Relaxed point defects in YNbO4 (P2/c)

Each is one defect in a periodic cell, named by the atoms that it adds and removes. Nearby atoms may have rearranged, and its site needn't be the most stable one. Unless it was free, the lattice is the bulk crystal's, which may come from another functional.

One interstitial Cl atom (ClNb16O64Y16, charge +1), loosely relaxed in r2SCAN:
97
Lattice="0 10.8602 0 -10.2125 5.4301 -0.0562 -1.1063 5.4301 10.5681" pbc="T T T"
Cl -7.698 10.839 -0.035
O -6.53 13.856 0.015
O -1.353 3.029 0.106
O -6.355 8.33 0.146
O -1.383 8.479 0.113
O -3.858 4.993 0.444
O -8.989 5.078 0.444
O -3.929 10.424 0.464
O -9.259 10.272 0.736
Y -0.18 1.286 1.337
Nb -2.687 3.815 1.323
Y -5.199 6.645 1.281
Nb -2.743 9.251 1.321
Y -5.249 12.161 1.281
Nb -7.849 14.695 1.263
Y -0.208 6.777 1.376
Nb -7.692 8.956 1.473
O -6.611 4.951 2.109
O -1.562 5.039 2.183
O -1.559 10.448 2.157
O -6.637 10.298 2.262
O -4.076 8.409 2.526
O -4.07 13.847 2.491
O -9.168 13.881 2.473
O -9.175 8.338 2.613
O -1.649 2.401 2.738
O -6.773 7.658 2.712
O -6.759 13.185 2.686
O -1.661 7.827 2.768
O -4.147 5.778 3.114
O -4.17 11.236 3.085
O -9.313 11.297 3.145
O -9.289 16.611 3.068
Nb -3.004 12.439 3.93
Y -5.542 14.946 3.933
Y -0.44 4.137 3.976
Nb -8.183 6.922 4
Nb -3 6.988 3.967
Y -5.476 9.524 3.992
Y -0.454 9.522 3.964
Nb -8.071 12.435 3.951
O -1.804 5.829 4.822
O -6.935 11.214 4.822
O -1.824 11.249 4.784
O -6.895 16.663 4.77
O -4.326 13.248 5.139
O -9.434 13.28 5.148
O -9.437 7.815 5.201
O -4.321 7.81 5.179
O -7.015 8.46 5.292
O -7.019 13.855 5.343
O -1.915 8.456 5.408
O -1.92 13.896 5.367
O -4.431 5.017 5.723
O -9.557 10.471 5.723
O -9.518 15.921 5.667
O -4.416 10.456 5.762
Nb -8.269 9.352 6.495
Nb -8.382 14.703 6.539
Y -5.799 6.707 6.571
Y -0.696 6.759 6.615
Nb -3.236 9.266 6.616
Y -5.786 12.183 6.583
Y -0.764 12.182 6.553
Nb -3.238 14.717 6.582
O -7.137 15.837 7.345
O -2.089 5.066 7.434
O -7.163 10.526 7.425
O -2.069 10.467 7.461
O -4.587 8.443 7.808
O -4.577 13.878 7.78
O -9.691 13.95 7.804
O -9.671 19.479 7.785
O -7.27 7.933 7.882
O -7.282 13.254 8.018
O -2.161 13.297 8.023
O -2.167 7.857 8.058
O -9.805 16.842 8.217
O -9.842 11.327 8.387
O -4.679 11.257 8.389
O -4.677 16.663 8.362
Nb -8.749 18.171 9.023
Nb -3.551 7.026 9.224
Y -6.057 9.554 9.211
Nb -8.598 12.439 9.23
Nb -3.493 12.453 9.226
Y -6.033 14.932 9.172
Y -0.995 9.537 9.261
Y -1.034 15.057 9.267
O -7.214 16.847 9.761
O -7.461 11.194 10.05
O -2.308 11.279 10.081
O -2.381 16.708 10.103
O -10.089 18.8 10.346
O -4.885 7.811 10.439
O -4.85 13.224 10.438
O -9.915 13.281 10.481

One interstitial Cl atom (ClNb16O64Y16, charge +3), loosely relaxed in r2SCAN:
97
Lattice="0 10.8602 0 -10.2125 5.4301 -0.0562 -1.1063 5.4301 10.5681" pbc="T T T"
O -1.393 3.092 0.02
O -1.396 8.493 0.004
O -6.485 8.481 0.112
O -6.474 13.879 0.109
O -8.956 5.064 0.39
O -8.971 10.513 0.382
O -3.93 5.018 0.53
O -3.859 10.521 0.471
Y -10.314 6.755 1.225
Y -10.336 12.195 1.211
Nb -2.681 3.872 1.306
Y -5.276 6.761 1.322
Nb -7.797 9.339 1.278
Nb -2.702 9.301 1.302
Y -5.258 12.194 1.343
Nb -7.798 14.734 1.273
O -1.523 5.088 2.137
O -1.456 10.45 2.081
O -6.64 5.067 2.154
O -6.625 10.515 2.174
O -9.11 8.482 2.447
O -9.118 13.881 2.443
O -1.557 2.443 2.622
O -3.993 8.523 2.587
O -3.981 13.927 2.618
O -1.594 7.82 2.678
O -6.688 7.896 2.738
O -6.703 13.3 2.759
O -9.213 11.27 3.027
O -9.199 16.706 3.017
O -4.166 5.874 3.13
O -4.112 11.301 3.164
Nb -2.832 12.501 3.849
Y -10.555 14.974 3.833
Nb -8.037 7.035 3.876
Nb -2.889 6.996 3.881
Y -10.588 9.59 3.855
Y -5.532 9.584 3.901
Nb -8.033 12.425 3.916
Y -5.571 15.016 3.912
O -1.576 11.313 4.576
O -1.782 5.801 4.79
O -6.851 11.265 4.828
O -6.909 16.694 4.774
O -9.374 7.879 5.062
O -9.365 13.251 5.107
O -4.28 7.805 5.212
O -1.815 8.367 5.346
O -1.953 13.93 5.258
O -6.952 8.464 5.387
O -4.251 13.014 5.37
O -6.974 13.895 5.417
O -9.477 10.466 5.669
O -4.468 15.817 5.737
O -9.504 15.893 5.664
O -4.228 10.434 5.855
Y -10.727 17.649 6.426
Y -10.799 12.104 6.512
Y -5.894 6.674 6.606
Nb -3.23 8.785 6.599
Nb -8.326 9.266 6.554
Cl -3.269 11.68 6.559
Nb -8.377 14.703 6.569
Nb -3.241 14.719 6.595
Y -5.996 12.222 6.714
O -2.265 10.434 7.316
O -2.025 4.977 7.435
O -7.202 10.46 7.462
O -7.224 15.9 7.452
O -9.751 13.895 7.735
O -9.725 19.322 7.707
O -4.664 8.368 7.835
O -2.235 13.065 7.828
O -4.553 13.933 7.909
O -7.332 7.82 8.012
O -2.2 7.789 7.973
O -7.337 13.314 8.067
O -9.794 11.261 8.346
O -9.849 16.695 8.298
O -4.706 16.659 8.384
O -4.898 11.314 8.598
Nb -8.672 12.462 9.249
Y -11.173 15.018 9.219
Nb -8.663 17.855 9.206
Y -11.139 20.435 9.201
Nb -3.604 6.991 9.302
Y -6.143 9.547 9.287
Nb -3.635 12.508 9.311
Y -6.114 15.018 9.269
O -2.326 5.867 10.05
O -2.369 11.303 10.013
O -7.501 11.278 10.102
O -7.487 16.698 10.098
O -10.016 13.327 10.385
O -9.994 18.729 10.362
O -4.896 7.819 10.504
O -4.924 13.307 10.543

One interstitial Cl atom (ClNb16O64Y16, atomic moments summing to 0.9 μB), loosely relaxed in r2SCAN:
97
Lattice="0 10.8602 0 -10.2125 5.4301 -0.0562 -1.1063 5.4301 10.5681" pbc="T T T"
O -1.348 3.05 0.028
O -6.457 8.465 0.08
O -1.351 8.457 0.125
O -6.44 13.886 0.076
O -8.944 5.048 0.412
O -8.972 10.47 0.394
O -3.903 5.017 0.49
O -3.874 10.478 0.489
Y -10.321 6.738 1.229
Y -10.345 12.183 1.226
Nb -2.667 3.847 1.269
Y -5.244 6.744 1.296
Nb -7.791 9.298 1.264
Nb -2.697 9.269 1.33
Y -5.227 12.176 1.322
Nb -7.785 14.705 1.263
O -6.614 5.046 2.109
O -1.5 5.056 2.116
O -1.461 10.45 2.087
O -6.611 10.472 2.139
O -9.117 8.471 2.462
O -9.126 13.894 2.46
O -4.002 13.886 2.493
O -1.585 2.428 2.621
O -4.024 8.467 2.565
O -6.715 7.837 2.714
O -1.606 7.834 2.706
O -6.715 13.282 2.718
O -9.226 11.28 3.029
O -9.2 16.69 3.026
O -4.141 5.83 3.095
O -4.084 11.244 3.157
Nb -8.066 7.026 3.904
Nb -2.929 7.008 3.921
Y -5.535 9.524 3.931
Y -10.594 9.587 3.853
Nb -8.064 12.465 3.907
Nb -2.882 12.503 3.87
Y -10.599 14.984 3.867
Y -5.541 15.037 3.905
O -1.537 11.361 4.569
O -1.731 5.851 4.755
O -6.91 11.258 4.772
O -6.902 16.692 4.773
O -4.479 13.321 4.935
O -9.42 7.846 5.096
O -9.415 13.264 5.106
O -4.28 7.713 5.198
O -1.941 14.041 5.214
O -1.894 8.441 5.312
O -7.002 8.439 5.361
O -7.021 13.895 5.367
O -9.506 10.466 5.684
O -9.502 15.903 5.697
O -4.437 5.019 5.763
O -4.611 10.179 5.847
Cl -3.307 12.183 6.386
Nb -8.349 9.265 6.545
Y -10.879 12.162 6.519
Y -10.839 17.607 6.514
Y -5.822 6.706 6.599
Nb -3.281 9.076 6.578
Y -5.905 12.138 6.621
Nb -8.355 14.703 6.563
Nb -3.234 14.717 6.591
O -2.043 10.338 7.329
O -2.044 5.036 7.406
O -7.201 10.457 7.436
O -7.188 15.888 7.437
O -9.709 13.887 7.749
O -9.68 19.32 7.737
O -4.613 8.388 7.868
O -4.567 13.976 7.89
O -7.286 7.822 8.003
O -2.198 7.777 7.977
O -7.294 13.268 8.009
O -2.043 13.337 8.197
O -9.797 11.264 8.332
O -9.806 16.696 8.332
O -4.722 16.677 8.414
O -4.803 11.328 8.523
Nb -3.545 7.007 9.245
Y -6.078 9.556 9.238
Y -0.975 9.555 9.214
Nb -8.639 12.449 9.207
Nb -8.622 17.877 9.203
Y -11.165 20.432 9.193
Nb -3.525 12.524 9.27
Y -6.08 14.995 9.252
O -2.363 11.257 10.039
O -7.466 11.269 10.064
O -7.46 16.696 10.08
O -2.32 16.697 10.058
O -9.979 13.28 10.387
O -9.958 18.707 10.396
O -4.862 7.819 10.469
O -4.866 13.291 10.51

One interstitial Cl atom (ClNb16O64Y16, charge +2, atomic moments summing to 0.9 μB), loosely relaxed in r2SCAN:
97
Lattice="0 10.8602 0 -10.2125 5.4301 -0.0562 -1.1063 5.4301 10.5681" pbc="T T T"
Cl -7.679 10.848 -0.039
O -6.539 13.822 0.008
O -1.35 3.034 0.111
O -6.345 8.305 0.136
O -1.392 8.485 0.114
O -3.849 4.991 0.437
O -8.984 5.098 0.443
O -3.943 10.425 0.466
O -9.2 10.341 0.727
Y -0.19 1.287 1.343
Nb -2.679 3.82 1.327
Y -5.183 6.628 1.278
Nb -2.749 9.259 1.326
Y -5.212 12.18 1.314
Nb -7.857 14.706 1.265
Y -0.236 6.809 1.378
Nb -7.681 8.897 1.462
O -6.606 4.948 2.107
O -1.553 5.048 2.178
O -6.64 10.312 2.192
O -1.565 10.455 2.164
O -4.081 8.405 2.52
O -4.065 13.847 2.491
O -9.168 13.894 2.474
O -9.173 8.337 2.604
O -1.646 2.41 2.745
O -6.762 7.66 2.715
O -6.761 13.185 2.686
O -1.667 7.84 2.775
O -4.143 5.772 3.114
O -4.166 11.236 3.094
O -9.304 11.29 3.106
O -9.288 16.609 3.074
Nb -8.074 12.436 3.943
Nb -2.994 12.443 3.939
Y -5.54 14.947 3.938
Y -0.441 4.138 3.973
Nb -8.189 6.917 4.01
Nb -3.003 6.989 3.969
Y -5.476 9.529 3.979
Y -0.456 9.526 3.975
O -1.804 5.826 4.818
O -6.932 11.211 4.797
O -1.817 11.251 4.793
O -6.904 16.659 4.784
O -9.433 13.279 5.141
O -4.321 13.252 5.137
O -9.436 7.807 5.209
O -4.328 7.815 5.173
O -7.015 8.467 5.285
O -1.918 8.452 5.41
O -7.018 13.855 5.351
O -1.912 13.889 5.374
O -4.434 5.017 5.729
O -9.547 10.475 5.707
O -9.517 15.925 5.692
O -4.422 10.453 5.753
Nb -8.264 9.356 6.484
Nb -8.377 14.699 6.549
Y -5.798 6.706 6.574
Y -0.698 6.757 6.609
Nb -3.246 9.261 6.607
Y -5.783 12.178 6.573
Y -0.764 12.175 6.569
Nb -3.235 14.715 6.579
O -2.096 5.071 7.434
O -7.162 10.525 7.417
O -7.147 15.844 7.385
O -2.073 10.467 7.453
O -4.592 8.434 7.802
O -9.69 13.95 7.805
O -4.571 13.863 7.774
O -9.687 19.474 7.779
O -7.276 7.935 7.891
O -7.283 13.24 8.018
O -2.157 13.3 8.028
O -2.173 7.857 8.056
O -9.81 16.823 8.296
O -4.673 11.249 8.384
O -9.845 11.326 8.384
O -4.686 16.656 8.37
Nb -8.768 18.233 9.031
Nb -3.558 7.022 9.221
Y -1.028 9.523 9.23
Y -6.049 9.556 9.204
Nb -8.593 12.427 9.227
Nb -3.489 12.445 9.222
Y -6.003 14.896 9.17
Y -1.054 15.075 9.27
O -7.257 16.789 9.768
O -7.467 11.175 10.048
O -2.294 11.279 10.081
O -2.389 16.713 10.111
O -4.887 7.81 10.437
O -4.845 13.218 10.434
O -10.104 18.827 10.356
O -9.91 13.311 10.485

One interstitial Cl atom (ClNb32O128Y32, charge -1), relaxed in r2SCAN:
193
Lattice="-9.1062 0 -10.6243 10.2125 -10.8602 0.0562 -10.2125 -10.8602 -0.0562" pbc="T T T"
O -15.554 -13.258 -10.555
O -10.443 -13.262 -10.566
O -15.563 -7.823 -10.558
O -10.456 -18.693 -10.547
O -5.345 -13.259 -10.498
O -10.457 -7.849 -10.536
O -5.349 -7.821 -10.489
O -10.454 -2.394 -10.443
O -18.081 -11.248 -10.175
O -12.98 -11.248 -10.179
O -12.983 -16.689 -10.133
O -7.863 -16.693 -10.147
O -7.863 -11.265 -10.139
O -2.764 -11.246 -10.093
O -13.002 -5.852 -10.122
O -7.869 -5.829 -10.135
Nb -11.772 -12.444 -9.354
Nb -6.688 -17.877 -9.288
Y -9.245 -14.983 -9.305
Y -4.137 -14.982 -9.265
Nb -6.685 -12.455 -9.29
Y -4.136 -9.55 -9.263
Y -14.357 -9.538 -9.337
Y -9.244 -9.545 -9.307
Nb -11.79 -7.028 -9.315
Nb -6.685 -7.01 -9.282
Nb -1.588 -7.045 -9.259
Y -9.254 -4.116 -9.308
Nb -6.697 -1.602 -9.295
Nb -1.6 -12.442 -9.221
Y 0.973 -9.549 -9.248
Y -4.118 -4.114 -9.246
O -10.577 -16.73 -8.54
O -15.753 -11.225 -8.54
O -10.617 -11.232 -8.489
O -10.613 -5.823 -8.478
O -5.503 -16.693 -8.442
O -5.512 -11.265 -8.437
O -0.408 -11.245 -8.391
O -5.501 -5.827 -8.428
O -13.132 -13.257 -8.188
O -8.033 -18.687 -8.083
O -8.025 -13.26 -8.082
O -13.138 -7.813 -8.094
O -8.028 -7.815 -8.076
O -8.048 -2.391 -8.079
O -10.734 -13.848 -7.96
O -2.935 -13.262 -8.017
O -2.924 -7.846 -8.025
O -5.619 -13.892 -7.855
O -5.621 -8.462 -7.854
O -0.511 -8.475 -7.854
O -10.725 -8.436 -7.893
O -5.64 -3.011 -7.874
O -5.621 -19.308 -7.85
O -0.52 -13.892 -7.807
O -8.097 -15.899 -7.525
O -3.043 -15.887 -7.456
O -3.043 -10.491 -7.472
O -13.248 -10.431 -7.536
O -8.132 -10.441 -7.517
O -8.144 -5.018 -7.497
O 2.059 -10.449 -7.425
O -3.01 -5.022 -7.378
Y -9.524 -17.578 -6.675
Nb -12.077 -14.589 -6.673
Y -14.657 -12.075 -6.725
Y -9.505 -12.133 -6.702
Nb -12.078 -9.234 -6.677
Y -9.517 -6.729 -6.665
Nb -6.98 -20.107 -6.648
Y -4.414 -17.59 -6.627
Nb -6.965 -14.694 -6.648
Nb -1.862 -14.701 -6.605
Y -4.421 -12.18 -6.624
Y 0.696 -12.185 -6.601
Nb -6.966 -9.26 -6.642
Nb -1.83 -9.317 -6.64
Y -4.413 -6.769 -6.627
Nb -6.969 -3.819 -6.648
O -10.67 -15.772 -6.05
O -10.851 -10.383 -5.866
O -5.782 -15.88 -5.798
O -0.68 -15.897 -5.768
O -5.797 -10.467 -5.8
O -0.677 -10.507 -5.767
O -5.789 -5.013 -5.802
O 4.403 -10.428 -5.724
O -3.416 -2.807 -5.67
O -3.209 -19.295 -5.403
O -8.309 -13.886 -5.438
O -3.209 -13.908 -5.394
O 1.88 -13.901 -5.384
O -11.026 -13.065 -5.38
O -3.181 -8.599 -5.386
O -8.318 -8.457 -5.444
O 1.902 -8.456 -5.37
O -5.9 -18.671 -5.207
O -5.896 -13.261 -5.209
O -0.797 -13.275 -5.187
O -0.794 -7.893 -5.248
O -11.009 -7.8 -5.245
O -5.905 -7.847 -5.216
O -5.952 -2.374 -5.222
O -8.393 -16.686 -4.852
O -13.522 -11.183 -4.859
O -8.411 -11.249 -4.865
O -8.42 -5.836 -4.854
O -3.318 -16.679 -4.818
O -3.335 -11.301 -4.811
O 1.784 -11.265 -4.797
O -3.493 -6.138 -4.701
Cl -2.113 -4.127 -4.133
Nb -2.14 -17.872 -3.973
Y -4.695 -14.985 -3.982
Y 0.42 -14.985 -3.966
Nb -7.25 -12.453 -4.013
Nb -2.138 -12.478 -3.973
Y -4.709 -9.591 -3.976
Y 0.428 -9.581 -3.97
Y -9.806 -9.543 -4.025
Nb -2.145 -7.219 -3.958
Nb -7.241 -7.027 -4.006
Y -4.718 -4.108 -3.99
Y 0.464 -4.139 -3.971
Nb -2.16 -1.576 -4
Nb 2.965 -12.444 -3.936
Y 5.523 -9.53 -3.923
Nb 2.97 -7.03 -3.935
O -6.069 -11.274 -3.15
O -11.186 -11.237 -3.212
O -0.835 -6.103 -3.185
O -6.085 -5.822 -3.152
O -6.064 -16.697 -3.144
O -0.957 -16.685 -3.127
O -0.943 -11.298 -3.136
O 4.138 -11.247 -3.086
O -3.483 -18.67 -2.756
O -8.565 -13.258 -2.796
O -3.483 -13.283 -2.763
O -8.59 -7.82 -2.797
O 1.621 -13.267 -2.738
O -3.492 -7.928 -2.687
O 1.625 -7.852 -2.733
O -3.479 -2.299 -2.687
O -1.072 -19.312 -2.553
O -6.169 -13.906 -2.566
O -1.069 -13.908 -2.558
O -6.183 -8.459 -2.581
O 4.038 -13.886 -2.517
O -1.095 -8.595 -2.549
O 4.04 -8.455 -2.498
O -0.93 -2.912 -2.305
O -3.596 -15.904 -2.175
O 1.513 -15.888 -2.154
O -3.596 -10.523 -2.18
O 1.524 -10.47 -2.152
O -8.695 -10.445 -2.224
O 6.585 -10.413 -2.094
O 1.522 -5.036 -2.149
O -3.69 -4.967 -2.047
Nb -7.517 -14.697 -1.355
Y -10.071 -12.127 -1.362
Nb -7.522 -9.257 -1.365
Nb -2.412 -20.109 -1.333
Y -4.968 -17.592 -1.331
Y 0.139 -17.598 -1.322
Nb -2.413 -14.704 -1.344
Nb 2.693 -14.699 -1.307
Y -4.973 -12.191 -1.344
Y 0.148 -12.181 -1.326
Y 5.241 -12.146 -1.27
Nb -2.45 -9.327 -1.302
Nb 2.691 -9.266 -1.302
Y 0.139 -6.775 -1.307
Y -4.963 -6.727 -1.341
Nb -2.41 -3.768 -1.299
O -1.227 -15.888 -0.499
O -1.226 -10.493 -0.475
O -6.339 -10.449 -0.532
O -1.259 -5.037 -0.511
O 3.856 -15.889 -0.445
O 8.968 -10.451 -0.427
O 3.865 -10.448 -0.438
O 3.874 -5.022 -0.441
O 1.346 -19.318 -0.098
O -3.754 -13.897 -0.141
O 1.353 -13.897 -0.095
O -3.763 -8.472 -0.095
O 1.352 -8.465 -0.089
O 6.451 -8.449 -0.055
O 1.356 -3.026 -0.087
O 6.459 -13.864 -0.006
